Relaxed structures from a DFT study of these cases:
- N on Si's site with added H near the interface of Al2O3 on Si(001)
- N on Si's site near the interface of Al2O3 on Si(001)

They can include metastable forms and reference structures, such as a clean host or a free molecule. Learned potentials proposed many of the starting structures, and made any amorphous part.

A periodic cell (Al54H5O93Si104, charge -1), relaxed in r2SCAN:
256
Lattice="10.8885 0 0 0 10.8885 0 0.0498 0.3116 31.9149" pbc="T T T"
O 4.039 7.099 0.067
Si 0.241 5.303 0.518
Si 5.109 5.935 0.528
Si 6.008 10.43 0.492
Si 8.368 2.576 0.55
Si 7.738 8.764 0.643
Si 10.684 0.433 0.685
Si 2.562 3.202 0.68
Si 3.054 8.255 0.703
Si 6.877 1.33 1.839
Si 1.389 6.967 1.801
Si 1.422 1.558 1.935
Si 9.57 4.166 1.867
Si 6.797 6.986 1.852
Si 9.483 9.704 1.898
Si 4.101 4.36 1.965
Si 4.322 9.669 1.995
Si 5.519 2.851 3.106
Si 2.838 0.158 3.191
Si 8.207 5.593 3.157
Si 0.037 8.318 3.172
Si 0.016 2.864 3.32
Si 2.705 5.661 3.311
Si 8.175 0.115 3.377
Si 5.571 8.305 3.404
Si 4.141 1.565 4.52
Si 6.854 4.212 4.533
Si 1.427 9.683 4.543
Si 9.553 6.966 4.562
Si 9.566 1.498 4.664
Si 1.39 4.248 4.661
Si 4.115 6.966 4.657
Si 6.809 9.722 4.804
Si 5.493 5.563 5.941
Si 0.072 0.13 5.957
Si 2.8 2.85 5.968
Si 8.209 2.891 5.968
Si 0.017 5.62 5.961
Si 2.75 8.326 5.972
Si 8.23 8.302 5.989
Si 5.304 0.344 6.154
H 4.259 1.36 7.031
Si 1.426 1.492 7.324
Si 4.146 4.218 7.318
Si 9.568 4.247 7.333
Si 6.867 6.913 7.323
Si 1.399 6.961 7.333
Si 9.618 9.651 7.328
Si 6.902 1.536 7.379
Si 4.102 9.63 7.372
Si 2.762 0.129 8.704
Si 8.267 0.134 8.684
Si 0.039 2.853 8.671
Si 5.493 2.882 8.694
Si 2.788 5.588 8.665
Si 8.214 5.58 8.711
Si 0.067 8.323 8.709
Si 5.498 8.272 8.683
Si 4.132 1.503 10.023
Si 1.413 4.223 10.016
Si 9.575 6.976 10.043
Si 6.875 9.66 10.025
Si 9.585 1.5 10.088
Si 6.849 4.227 10.074
Si 4.142 6.926 10.07
Si 1.399 9.679 10.098
Si 5.528 0.171 11.357
Si 2.756 2.838 11.376
Si 8.185 2.852 11.437
Si 0.054 5.605 11.362
Si 2.766 8.288 11.418
Si 8.216 8.315 11.432
Si 0.033 0.133 11.483
Si 5.542 5.606 11.45
Si 4.166 4.167 12.695
Si 9.55 4.283 12.708
Si 4.191 9.68 12.671
Si 1.413 1.515 12.808
Si 6.838 1.473 12.834
Si 1.388 6.925 12.78
Si 6.909 6.963 12.857
Si 9.521 9.675 12.855
Si 2.828 5.511 14.01
Si 10.85 2.936 14.062
Si 5.532 8.416 14.107
Si 2.862 10.984 14.061
Si 5.455 2.85 14.167
Si 8.279 5.564 14.228
Si 10.881 8.267 14.167
Si 8.152 0.139 14.284
Si 4.152 6.965 15.266
Si 1.447 4.188 15.37
Si 1.44 9.667 15.37
Si 9.502 1.652 15.53
Si 6.831 4.187 15.538
Si 4.104 1.464 15.564
Si 9.598 6.936 15.691
Si 6.766 9.674 15.727
Si 0.469 0.602 16.418
Si 2.165 2.282 16.574
Si 5.689 5.894 16.649
Si 2.673 8.131 16.62
Si 0.52 5.802 16.761
Si 7.955 2.723 17.049
Si 7.97 8.09 17.037
Si 5.589 0.423 17.1
O 1.576 7.011 17.183
O 6.849 6.892 17.312
O 6.962 1.379 17.524
H 4.892 5.35 17.766
O 3.593 8.72 17.802
H 0.165 0.32 17.852
O 2.199 2.355 18.243
O 0.428 5.034 18.211
O 8.513 8.742 18.412
O 8.282 3.344 18.484
O 5.187 0.373 18.745
Al 1.068 3.625 19.246
Al 1.61 0.851 19.279
O 1.508 10.025 19.291
Al 7.018 0.886 19.411
Al 3.733 8.271 19.458
O 8.78 0.609 19.61
O 2.51 4.672 19.589
O 5.435 7.622 19.602
O 0.342 2.054 19.684
Al 1.167 6.049 19.744
O 5.434 4.695 19.832
O 7.928 5.617 19.864
Al 8.646 9.635 19.939
Al 6.266 6.162 20.024
O 2.254 7.473 20.013
Al 7.625 3.779 20.148
O 10.697 7.207 20.096
O 6.581 2.292 20.326
O 6.907 10.164 20.329
Al 4.432 0.205 20.425
Al 0.862 8.78 20.361
O 2.887 1.049 20.514
Al 9.831 1.604 20.63
Al 3.913 4.427 20.572
O 0.29 4.68 20.58
Al 9.128 6.633 20.706
O 4.283 9.398 20.714
O 10.174 9.627 20.81
Al 6.026 8.709 20.981
O 8.085 8.108 21.096
O 9.072 3.136 21.166
O 4.136 3.035 21.63
O 6.111 6.621 21.783
O 5.226 0.73 21.933
O 10.617 0.933 22.045
O 3.414 5.497 22
Al 2.811 1.909 22.062
Al 5.852 2.499 22.072
O 6.931 4.057 22.059
Al 10.445 4.434 22.146
O 1.383 9.214 22.118
O 9.092 5.691 22.236
O 1.523 3.117 22.374
Al 10.645 10.037 22.52
O 6.22 9.137 22.748
Al 4.658 6.466 22.752
O 7.372 1.668 22.912
Al 8.214 8.444 22.897
Al 6.672 10.93 22.913
Al 8.33 3.119 22.974
Al 2.18 4.644 22.973
O 0.727 5.605 23.061
Al 7.227 5.575 23.101
O 10.003 8.303 23.185
O 2.181 0.897 23.342
O 3.986 7.962 23.267
O 8.358 10.218 23.251
Al 2.434 8.772 23.415
Al 0.429 1.807 23.518
O 10.074 3.17 23.451
O 5.3 2.728 23.973
O 5.491 5.567 23.986
Al 10.91 6.99 23.954
O 7.658 7.148 23.963
O 10.751 10.825 24.246
O 7.956 4.347 24.311
Al 4.987 9.179 24.282
O 3.001 4.115 24.416
O 5.744 10.829 24.509
O 1.47 7.845 24.578
Al 4.756 4.203 24.711
O 3.213 9.766 24.722
Al 9.136 10.493 24.841
Al 2.157 0.451 25.099
Al 5.083 1.424 25.101
O 1.048 2.062 25.301
O 10.249 6.16 25.36
Al 8.873 5.059 25.598
O 5.711 8.284 25.647
O 3.455 1.581 25.717
Al 7.402 7.678 25.653
O 8.549 9.054 25.698
Al 2.315 3.177 25.863
O 8.561 0.624 26.182
Al 2.003 8.439 26.205
O 7.717 6.091 26.445
O 1.44 10.222 26.436
O 4.484 4.343 26.487
O 1.849 4.933 26.51
O 5.882 2.027 26.569
O 9.877 4.22 26.811
O 3.471 7.437 26.763
Al 0.286 5.741 26.915
Al 3.379 5.701 27.07
Al 7.362 1.379 27.183
O 0.802 7.52 27.18
Al 5.183 8.107 27.418
Al 8.227 9.753 27.367
Al 4.721 2.866 27.683
O 7.257 8.283 27.676
O 2.721 2.911 27.751
Al 0.412 10.858 27.751
Al 9.681 2.978 28.001
O 9.937 9.719 27.953
O 7.967 2.655 28.182
Al 7.617 6.583 28.173
O 7.053 10.888 28.21
O 10.612 1.513 28.338
O 5.655 6.542 28.262
O 4.686 9.434 28.365
O 9.445 6.876 28.515
Al 10.644 8.128 28.481
O 0.53 5.223 28.677
O 4.425 1.355 28.768
Al 1.908 4.193 28.943
O 3.314 5.283 28.855
O 1.802 10.935 28.93
Al 2.696 1.541 28.954
O 5.599 3.781 28.954
Al 5.453 10.755 29.122
O 7.965 5.223 29.292
Al 5.003 5.406 29.426
Al 7.28 3.64 29.538
Al 9.819 5.407 29.62
O 9.918 3.518 29.682
O 1.638 2.673 29.913
O 0.576 8.58 29.874
Al 10.836 2.064 30.201
Al 1.404 9.94 30.382
O 5.711 10.921 30.832
O 0.385 0.414 31.028
O 5.547 5.561 31.032
O 7.538 3.158 31.151
O 10.3 6.029 31.156
H 8.207 8.698 31.17
H 3.437 2.9 31.513
O 2.643 9.619 31.483
O 9.78 1.978 31.861
O 1.505 4.568 31.91

A periodic cell (Al54H5O93Si104, net moment 1 μB), relaxed in r2SCAN:
256
Lattice="10.8885 0 0 0 10.8885 0 0.0498 0.3116 31.9149" pbc="T T T"
O 1.466 4.264 0.026
O 4.054 7.113 0.089
Si 8.401 2.589 0.528
Si 0.251 5.315 0.514
Si 5.121 5.938 0.517
Si 6.026 10.442 0.482
Si 7.752 8.771 0.636
Si 10.716 0.446 0.667
Si 2.578 3.208 0.68
Si 3.065 8.287 0.677
Si 6.912 1.347 1.811
Si 1.392 7.012 1.76
Si 6.816 6.985 1.836
Si 1.448 1.563 1.941
Si 9.582 4.177 1.864
Si 9.504 9.714 1.882
Si 4.12 4.361 1.965
Si 4.325 9.698 1.986
Si 5.569 2.86 3.095
Si 2.849 0.171 3.223
Si 8.221 5.599 3.155
Si 0.047 8.331 3.166
Si 8.218 0.15 3.348
Si 0.02 2.858 3.31
Si 2.721 5.719 3.258
Si 5.549 8.286 3.364
Si 4.232 1.55 4.519
Si 6.871 4.228 4.537
Si 1.384 4.318 4.567
Si 9.568 6.965 4.559
Si 1.428 9.687 4.553
Si 9.574 1.515 4.687
Si 4.112 6.978 4.666
Si 6.884 9.654 4.707
Si 3.012 3.12 5.699
Si 5.515 5.589 5.941
Si 0.014 0.072 5.963
Si 5.485 0.168 5.989
Si 8.191 2.893 5.981
Si 0.024 5.612 5.974
Si 2.746 8.341 5.982
Si 8.233 8.273 6.01
H 2.109 2.15 6.641
Si 9.555 4.243 7.342
Si 4.178 4.276 7.334
Si 6.847 6.929 7.346
Si 1.394 6.965 7.343
Si 4.102 9.691 7.344
Si 6.845 1.519 7.357
Si 9.573 9.636 7.355
Si 1.144 1.244 7.621
Si 8.213 0.135 8.701
Si 5.464 2.867 8.7
Si 2.76 5.582 8.683
Si 8.194 5.577 8.722
Si 0.042 8.305 8.723
Si 5.466 8.301 8.69
Si 10.843 2.862 8.767
Si 2.746 10.955 8.793
Si 1.392 4.219 10.046
Si 4.103 1.503 10.052
Si 9.516 1.486 10.136
Si 6.829 4.211 10.08
Si 4.118 6.924 10.076
Si 9.553 6.962 10.066
Si 1.373 9.619 10.146
Si 6.844 9.658 10.052
Si 5.496 0.16 11.384
Si 2.724 2.832 11.403
Si 0.024 5.592 11.39
Si 5.517 5.594 11.449
Si 8.192 8.305 11.448
Si 10.894 0.118 11.493
Si 8.125 2.834 11.482
Si 2.74 8.241 11.463
Si 4.142 4.16 12.708
Si 9.514 4.267 12.726
Si 4.157 9.662 12.69
Si 1.381 1.499 12.824
Si 1.355 6.894 12.822
Si 6.79 1.459 12.875
Si 6.884 6.948 12.865
Si 9.498 9.661 12.873
Si 2.802 5.488 14.036
Si 10.821 2.919 14.073
Si 5.509 8.402 14.117
Si 2.829 10.969 14.076
Si 5.414 2.842 14.192
Si 8.25 5.553 14.244
Si 10.852 8.254 14.19
Si 8.126 11.012 14.3
Si 4.128 6.954 15.275
Si 1.421 4.163 15.387
Si 1.408 9.657 15.389
Si 9.476 1.639 15.539
Si 4.071 1.448 15.578
Si 6.799 4.178 15.551
Si 9.573 6.919 15.708
Si 6.742 9.658 15.74
Si 0.43 0.583 16.444
Si 2.135 2.257 16.593
Si 2.652 8.122 16.63
Si 5.66 5.885 16.663
Si 0.5 5.786 16.774
Si 5.569 0.411 17.113
Si 7.931 2.714 17.055
Si 7.948 8.075 17.051
O 1.555 6.999 17.182
O 6.828 6.876 17.32
O 6.943 1.368 17.524
H 4.857 5.343 17.776
O 3.586 8.708 17.799
H 0.111 0.292 17.87
O 0.418 5.019 18.22
O 2.198 2.339 18.255
O 8.499 8.735 18.415
O 8.266 3.341 18.482
O 5.174 0.36 18.752
Al 1.61 0.843 19.301
Al 1.069 3.617 19.259
O 1.511 10.018 19.282
Al 7.012 0.878 19.421
Al 3.735 8.265 19.46
O 8.774 0.605 19.61
O 2.514 4.666 19.583
O 5.438 7.622 19.593
O 0.337 2.045 19.685
O 5.441 4.692 19.83
Al 1.171 6.042 19.752
O 7.93 5.616 19.862
Al 8.643 9.631 19.944
Al 6.268 6.163 20.018
O 2.256 7.467 20.01
O 10.698 7.2 20.094
Al 7.616 3.779 20.151
O 6.576 2.288 20.328
O 6.902 10.159 20.334
Al 0.864 8.774 20.357
Al 4.43 11.082 20.438
O 2.887 1.039 20.527
Al 9.824 1.601 20.632
Al 3.918 4.423 20.568
O 0.301 4.672 20.591
Al 9.128 6.632 20.706
O 4.281 9.385 20.723
O 10.178 9.626 20.803
Al 6.027 8.697 20.988
O 8.089 8.108 21.095
O 9.067 3.135 21.164
O 4.14 3.033 21.627
O 6.111 6.63 21.775
O 5.225 0.726 21.941
O 10.618 0.931 22.043
O 3.417 5.494 21.995
Al 2.821 1.905 22.07
Al 5.853 2.496 22.073
O 6.931 4.058 22.058
O 1.388 9.211 22.111
Al 10.445 4.436 22.152
O 9.092 5.691 22.236
O 1.533 3.111 22.386
Al 10.652 10.036 22.516
Al 4.66 6.466 22.746
O 6.227 9.134 22.752
O 7.373 1.667 22.912
Al 8.219 8.445 22.895
Al 6.677 10.928 22.915
Al 8.331 3.118 22.973
Al 2.184 4.644 22.972
O 0.73 5.604 23.061
Al 7.232 5.576 23.099
O 10.008 8.305 23.18
O 2.186 0.887 23.34
O 3.992 7.961 23.266
O 8.364 10.219 23.252
O 10.076 3.168 23.449
Al 2.441 8.772 23.408
Al 0.433 1.805 23.514
Al 10.918 6.994 23.948
O 5.3 2.73 23.968
O 5.498 5.571 23.98
O 7.667 7.147 23.961
O 10.761 10.823 24.244
O 7.96 4.349 24.311
Al 4.995 9.176 24.282
O 3.006 4.13 24.423
O 5.75 10.826 24.512
O 1.478 7.844 24.573
Al 4.765 4.208 24.706
O 3.218 9.757 24.728
Al 9.146 10.49 24.837
Al 2.163 0.447 25.092
Al 5.09 1.423 25.094
O 1.052 2.06 25.299
O 10.261 6.166 25.358
Al 8.882 5.066 25.592
Al 7.413 7.681 25.649
O 5.724 8.287 25.649
O 3.461 1.579 25.706
O 8.565 9.053 25.701
Al 2.325 3.168 25.851
O 8.579 0.619 26.185
Al 2.018 8.446 26.193
O 7.732 6.1 26.446
O 1.446 10.225 26.429
O 4.507 4.35 26.484
O 1.862 4.922 26.54
O 5.892 2.025 26.562
O 9.888 4.23 26.808
O 3.484 7.443 26.758
Al 0.296 5.753 26.91
Al 3.403 5.709 27.058
Al 7.373 1.378 27.173
O 0.816 7.529 27.179
Al 5.197 8.115 27.417
Al 8.243 9.757 27.366
O 2.745 2.904 27.732
Al 4.74 2.872 27.674
O 7.266 8.294 27.683
Al 0.419 10.87 27.73
Al 9.688 2.985 27.989
O 9.953 9.728 27.962
O 7.977 2.657 28.172
Al 7.63 6.595 28.171
O 7.067 10.895 28.211
O 10.629 1.526 28.33
O 5.669 6.549 28.26
O 4.694 9.434 28.374
O 9.454 6.893 28.525
Al 10.662 8.137 28.484
O 0.534 5.237 28.678
O 4.443 1.361 28.769
O 3.331 5.286 28.843
Al 2.715 1.548 28.941
Al 1.921 4.201 28.876
O 1.81 10.948 28.915
O 5.614 3.783 28.953
Al 5.467 10.761 29.113
O 7.975 5.231 29.29
Al 5.016 5.407 29.411
Al 7.297 3.644 29.523
Al 9.828 5.415 29.61
O 9.925 3.523 29.675
O 1.661 2.696 29.894
O 0.591 8.579 29.888
Al 10.866 2.079 30.171
Al 1.427 9.948 30.357
O 5.729 10.929 30.829
O 0.413 0.426 31.021
O 5.549 5.568 31.025
O 7.557 3.168 31.144
O 10.297 6.022 31.161
H 8.228 8.704 31.168
H 3.446 2.895 31.518
O 2.682 9.652 31.452
O 9.821 2 31.863

A periodic cell (Al54H5O93Si104, net moment 1 μB), relaxed in r2SCAN:
256
Lattice="10.8885 0 0 0 10.8885 0 0.0498 0.3116 31.9149" pbc="T T T"
O 1.441 4.25 0.03
O 4.022 7.104 0.09
Si 8.363 2.588 0.542
Si 0.228 5.302 0.521
Si 5.095 5.936 0.524
Si 6 10.432 0.488
Si 7.73 8.767 0.641
Si 10.681 0.447 0.675
Si 2.555 3.195 0.684
Si 3.033 8.263 0.707
Si 6.864 1.343 1.83
Si 1.373 6.971 1.8
Si 6.792 6.986 1.846
Si 1.419 1.558 1.944
Si 9.555 4.174 1.87
Si 9.478 9.707 1.891
Si 4.093 4.355 1.968
Si 4.307 9.682 1.992
Si 5.518 2.858 3.119
Si 2.827 0.154 3.209
Si 8.195 5.599 3.161
Si 0.025 8.323 3.172
Si 10.889 2.865 3.314
Si 2.696 5.667 3.303
Si 8.185 0.149 3.358
Si 5.529 8.284 3.384
Si 4.128 1.574 4.534
Si 6.851 4.218 4.54
Si 1.414 9.678 4.548
Si 1.362 4.267 4.64
Si 9.539 6.975 4.561
Si 9.568 1.505 4.677
Si 4.099 6.953 4.669
Si 6.86 9.659 4.725
Si 2.76 2.886 5.942
Si 5.488 5.558 5.947
Si 0.071 0.127 5.963
Si 8.206 2.899 5.971
Si 10.891 5.628 5.972
Si 2.737 8.322 5.973
Si 8.23 8.297 6.024
Si 5.392 0.255 6.08
H 4.366 1.189 6.926
Si 1.43 1.49 7.324
Si 4.14 4.209 7.318
Si 9.567 4.243 7.345
Si 6.853 6.905 7.339
Si 1.397 6.955 7.346
Si 9.62 9.659 7.344
Si 6.905 1.534 7.379
Si 4.097 9.618 7.374
Si 2.756 0.116 8.717
Si 8.261 0.132 8.701
Si 0.046 2.85 8.681
Si 5.498 2.879 8.704
Si 2.785 5.576 8.677
Si 8.214 5.578 8.722
Si 0.063 8.316 8.72
Si 5.496 8.272 8.7
Si 4.131 1.497 10.031
Si 1.408 4.221 10.03
Si 6.871 9.659 10.04
Si 9.584 1.503 10.096
Si 6.848 4.228 10.083
Si 4.133 6.922 10.078
Si 9.569 6.974 10.056
Si 1.39 9.671 10.11
Si 5.525 0.168 11.369
Si 2.752 2.836 11.382
Si 8.181 2.85 11.446
Si 0.048 5.604 11.373
Si 2.761 8.284 11.428
Si 8.213 8.313 11.443
Si 0.029 0.133 11.491
Si 5.536 5.604 11.458
Si 4.162 4.163 12.7
Si 9.545 4.282 12.716
Si 4.186 9.676 12.678
Si 1.411 1.512 12.814
Si 6.835 1.471 12.843
Si 1.382 6.922 12.79
Si 6.905 6.96 12.864
Si 9.519 9.673 12.863
Si 2.823 5.507 14.015
Si 10.847 2.932 14.065
Si 5.529 8.414 14.113
Si 2.857 10.981 14.067
Si 5.45 2.849 14.172
Si 8.275 5.562 14.236
Si 10.877 8.265 14.175
Si 8.149 11.025 14.29
Si 4.147 6.963 15.267
Si 1.442 4.184 15.375
Si 1.434 9.666 15.375
Si 9.499 1.651 15.531
Si 6.825 4.186 15.542
Si 4.1 1.462 15.567
Si 9.595 6.933 15.696
Si 6.762 9.673 15.732
Si 0.46 0.598 16.425
Si 2.16 2.276 16.58
Si 2.671 8.131 16.623
Si 5.683 5.892 16.652
Si 0.517 5.798 16.767
Si 7.968 8.088 17.041
Si 5.588 0.423 17.105
Si 7.951 2.722 17.051
O 1.572 7.01 17.175
O 6.847 6.89 17.304
O 6.961 1.377 17.519
H 4.884 5.348 17.768
O 3.598 8.718 17.797
H 0.147 0.309 17.853
O 2.203 2.35 18.243
O 0.428 5.03 18.212
O 8.514 8.744 18.408
O 8.282 3.348 18.48
O 5.187 0.371 18.743
Al 1.616 0.849 19.29
Al 1.071 3.624 19.252
O 1.511 10.024 19.281
Al 7.021 0.886 19.416
Al 3.74 8.269 19.456
O 8.783 0.611 19.606
O 2.514 4.671 19.584
O 5.443 7.624 19.591
O 0.345 2.051 19.682
O 5.436 4.697 19.827
Al 1.173 6.048 19.751
O 7.931 5.62 19.86
Al 8.65 9.637 19.939
Al 6.268 6.163 20.023
O 2.259 7.473 20.006
Al 7.627 3.782 20.149
O 10.701 7.206 20.094
O 6.583 2.295 20.323
O 6.909 10.165 20.326
Al 4.437 0.201 20.429
Al 0.867 8.78 20.357
O 2.893 1.046 20.517
Al 9.833 1.605 20.63
Al 3.917 4.427 20.57
O 0.298 4.677 20.583
Al 9.13 6.637 20.704
O 4.288 9.393 20.713
O 10.18 9.63 20.804
Al 6.032 8.705 20.981
O 8.089 8.112 21.092
O 9.074 3.138 21.163
O 4.141 3.036 21.627
O 6.112 6.629 21.778
O 5.23 0.731 21.934
O 10.62 0.934 22.044
O 3.417 5.498 21.997
Al 2.822 1.907 22.065
Al 5.856 2.501 22.07
O 6.934 4.061 22.055
Al 10.444 4.439 22.147
O 1.388 9.213 22.112
O 9.093 5.695 22.234
O 1.533 3.114 22.381
Al 10.652 10.037 22.517
Al 4.66 6.469 22.748
O 6.228 9.138 22.747
O 7.374 1.671 22.911
Al 8.217 8.448 22.894
Al 6.677 10.932 22.914
Al 8.333 3.121 22.973
Al 2.183 4.647 22.972
O 0.729 5.607 23.058
Al 7.231 5.578 23.098
O 10.006 8.306 23.18
O 2.186 0.892 23.338
O 3.991 7.965 23.265
O 8.363 10.222 23.254
O 10.077 3.173 23.447
Al 2.437 8.772 23.411
Al 0.436 1.812 23.511
Al 10.914 6.994 23.948
O 5.298 2.733 23.968
O 5.496 5.573 23.982
O 7.664 7.15 23.96
O 10.762 10.821 24.246
O 7.958 4.351 24.309
Al 4.991 9.179 24.28
O 3.002 4.133 24.425
O 5.745 10.83 24.508
O 1.474 7.844 24.575
Al 4.762 4.209 24.708
O 3.212 9.759 24.728
Al 9.146 10.489 24.84
Al 2.156 0.448 25.091
Al 5.083 1.425 25.093
O 1.048 2.062 25.296
O 10.257 6.164 25.358
Al 8.877 5.067 25.592
Al 7.408 7.681 25.647
O 5.719 8.289 25.647
O 3.455 1.58 25.705
O 8.561 9.052 25.702
Al 2.322 3.168 25.852
O 8.57 0.617 26.186
Al 2.012 8.446 26.197
O 7.725 6.099 26.445
O 1.444 10.227 26.437
O 4.499 4.348 26.485
O 1.855 4.919 26.546
O 5.884 2.023 26.565
O 9.879 4.229 26.81
O 3.478 7.441 26.758
Al 0.288 5.752 26.913
Al 3.396 5.708 27.061
Al 7.364 1.377 27.176
O 0.81 7.527 27.182
Al 5.191 8.114 27.416
Al 8.235 9.757 27.366
O 2.737 2.9 27.735
Al 4.731 2.869 27.678
O 7.257 8.293 27.682
Al 0.413 10.868 27.739
Al 9.678 2.984 27.991
O 9.944 9.727 27.961
O 7.967 2.656 28.174
Al 7.62 6.593 28.17
O 7.058 10.893 28.214
O 10.619 1.525 28.332
O 5.66 6.547 28.262
O 4.685 9.432 28.373
O 9.444 6.89 28.524
Al 10.651 8.136 28.483
O 0.522 5.233 28.681
O 4.433 1.358 28.773
O 3.321 5.285 28.845
Al 2.704 1.546 28.948
Al 1.911 4.199 28.874
O 1.799 10.945 28.932
O 5.604 3.782 28.956
Al 5.457 10.758 29.114
O 7.963 5.231 29.293
Al 5.006 5.406 29.416
Al 7.287 3.643 29.527
Al 9.817 5.415 29.614
O 9.907 3.521 29.681
O 1.646 2.696 29.894
O 0.572 8.579 29.89
Al 10.849 2.079 30.177
Al 1.399 9.947 30.374
O 5.706 10.919 30.834
O 0.382 0.43 31.027
O 5.531 5.569 31.033
O 7.529 3.166 31.15
O 10.287 6.024 31.164
H 8.205 8.696 31.174
H 3.425 2.886 31.521
O 2.621 9.637 31.502
O 9.779 1.995 31.875
